Relaxed surfaces of Tc2Al (I4/mmm)

Miller indices refer to the conventional cell with roughly a = 3.0 Å, c = 9.4 Å. A slab's termination, or an adsorbate's site, needn't be the most stable one. Unless it was free, the lattice is the bulk crystal's, which may come from another functional.

A (001) slab (3 Al and 6 Tc atoms), relaxed in PBEsol with the first 3 atoms held:
9
Lattice="2.9531 0 0 0 2.9531 0 0 0 27.0408" pbc="T T F"
Tc 1.477 1.477 11.956
Tc 0 0 13.479
Al 1.477 1.477 15.085
Tc 0 0 7.31
Tc 1.477 1.477 8.69
Al 0 0 10.369
Tc 0 0 16.688
Tc 1.477 1.477 18.268
Al 0 0 19.702

A (110) slab (7 Al and 14 Tc atoms), relaxed in PBEsol:
21
Lattice="4.1763 0 0 -2.0881 4.7356 0 0 0 26.9688" pbc="T T F"
Al 0 0 7.044
Tc 2.088 1.7 7.3
Tc 0 3.035 7.3
Al 2.088 0 9.286
Tc 0 1.591 9.326
Tc 2.088 3.145 9.326
Al 0 0 11.425
Tc 2.088 1.603 11.386
Tc 0 3.133 11.386
Al 2.088 0 13.484
Tc 0 1.61 13.484
Tc 2.088 3.126 13.484
Al 0 0 15.544
Tc 2.088 1.603 15.583
Tc 0 3.133 15.583
Tc 0 1.591 17.643
Tc 2.088 3.145 17.643
Al 2.088 0 17.683
Tc 2.088 1.7 19.669
Tc 0 3.035 19.669
Al 0 0 19.925

A (103) slab (7 Al and 14 Tc atoms), relaxed in PBEsol:
21
Lattice="2.9531 0 0 -1.4765 6.4844 0 0 0 27.4173" pbc="T T F"
Al 1.477 4.416 7.144
Tc 1.477 0.15 7.29
Tc 0 2.196 7.315
Tc 0 0.239 9.341
Al 1.477 2.452 9.406
Tc 0 4.632 9.432
Al 1.477 0.435 11.542
Tc 1.477 4.733 11.536
Tc 0 2.615 11.578
Tc 0 0.598 13.717
Tc 1.477 2.717 13.7
Al 0 4.9 13.709
Tc 1.476 0.699 15.84
Al 0 2.88 15.875
Tc 1.476 5.066 15.882
Al 0 0.862 18.011
Tc 0 5.168 17.985
Tc 1.476 3.076 18.076
Tc 1.476 1.118 20.102
Tc 0 3.164 20.128
Al 1.476 5.383 20.273

A (105) slab (20 Al and 40 Tc atoms), relaxed in PBEsol:
60
Lattice="2.9531 0 0 0 17.5419 0 0 0 30.3841" pbc="T T F"
Al 0 0.126 7.297
Tc 1.477 2.153 7.811
Tc 0 10.833 7.857
Tc 1.477 12.766 8.342
Tc 0 4.094 8.356
Al 1.477 6.28 8.716
Al 0 14.964 8.69
Tc 0 8.398 9.39
Tc 1.477 17.114 9.363
Tc 0 1.663 9.827
Tc 1.477 10.414 9.83
Al 1.477 3.787 10.442
Al 0 12.566 10.444
Tc 1.477 14.685 10.943
Tc 0 5.906 10.979
Tc 1.477 7.952 11.41
Tc 0 16.743 11.437
Al 1.477 1.313 12.001
Al 0 10.089 12.011
Tc 0 3.42 12.573
Tc 1.477 12.203 12.58
Tc 0 14.267 13.026
Tc 1.477 5.483 13.052
Al 0 7.596 13.584
Al 1.477 16.375 13.588
Tc 1.477 9.704 14.147
Tc 0 0.941 14.152
Tc 1.477 3.002 14.652
Tc 0 11.768 14.651
Al 0 5.111 15.204
Al 1.477 13.887 15.18
Tc 1.477 7.231 15.733
Tc 0 15.996 15.732
Tc 1.477 0.516 16.232
Tc 0 9.294 16.237
Al 0 2.624 16.796
Al 1.477 11.402 16.8
Tc 0 13.515 17.332
Tc 1.477 4.731 17.358
Tc 0 6.796 17.804
Tc 1.477 15.578 17.811
Al 0 0.143 18.383
Al 1.477 8.909 18.373
Tc 1.477 2.255 18.947
Tc 0 11.046 18.974
Tc 0 4.313 19.441
Tc 1.477 13.092 19.406
Al 1.477 6.433 19.94
Al 0 15.211 19.942
Tc 0 8.585 20.554
Tc 1.477 17.335 20.558
Tc 0 1.885 21.021
Tc 1.477 10.601 20.994
Al 1.477 4.034 21.694
Al 0 12.718 21.669
Tc 0 6.232 22.042
Tc 1.477 14.905 22.029
Tc 1.477 8.165 22.527
Tc 0 16.845 22.573
Al 1.477 1.33 23.087

A (107) slab (10 Al and 20 Tc atoms), relaxed in PBEsol:
30
Lattice="2.9531 0 0 -1.4765 11.369 0 0 0 26.2808" pbc="T T F"
Tc 0 2.587 7.296
Al 0 9.392 7.702
Tc 1.477 4.432 8.044
Tc 1.477 11.347 8.47
Al 0 6.557 8.703
Tc 1.477 1.901 9.199
Tc 1.477 8.593 9.675
Al 0 3.946 10.097
Tc 0 10.595 10.427
Tc 1.477 5.966 10.896
Al 0 1.255 11.307
Tc 0 7.927 11.681
Tc 1.477 3.281 12.15
Al 1.477 9.938 12.517
Tc 0 5.258 12.904
Tc 1.477 0.577 13.376
Al 1.477 7.267 13.764
Tc 0 2.555 14.131
Tc 0 9.278 14.6
Al 1.477 4.581 14.974
Tc 1.477 11.239 15.384
Tc 0 6.61 15.854
Al 1.477 1.89 16.184
Tc 1.477 8.611 16.606
Tc 0 3.934 17.082
Al 0 10.648 17.577
Tc 1.477 5.857 17.81
Tc 0 1.404 18.237
Al 0 7.813 18.578
Tc 1.477 3.249 18.985

A (001) slab (12 Al and 24 Tc atoms), relaxed in PBEsol:
36
Lattice="2.9531 0 0 0 11.8123 0 0 0 28.6468" pbc="T T F"
Al 0 0.076 7.338
Al 0 8.786 7.34
Tc 1.477 10.337 8.801
Tc 1.477 1.512 8.855
Tc 1.477 4.428 8.878
Tc 1.477 7.348 8.858
Tc 0 0.007 10.341
Tc 0 2.971 10.301
Tc 0 5.885 10.299
Tc 0 8.856 10.339
Al 1.477 10.339 11.947
Al 1.477 1.484 11.958
Al 1.477 4.426 11.98
Al 1.477 7.375 11.953
Tc 0 0.003 13.565
Tc 0 2.952 13.566
Tc 0 5.904 13.556
Tc 0 8.86 13.554
Tc 1.477 1.476 15.093
Tc 1.477 4.432 15.091
Tc 1.477 7.384 15.081
Tc 1.477 10.333 15.082
Al 0 2.961 16.694
Al 0 5.91 16.667
Al 0 8.852 16.689
Al 0 11.809 16.699
Tc 1.477 1.48 18.307
Tc 1.477 4.451 18.348
Tc 1.477 7.364 18.346
Tc 1.477 10.329 18.306
Tc 0 2.988 19.789
Tc 0 5.908 19.768
Tc 0 8.823 19.792
Tc 0 11.811 19.846
Al 1.477 1.55 21.306
Al 1.477 10.26 21.309
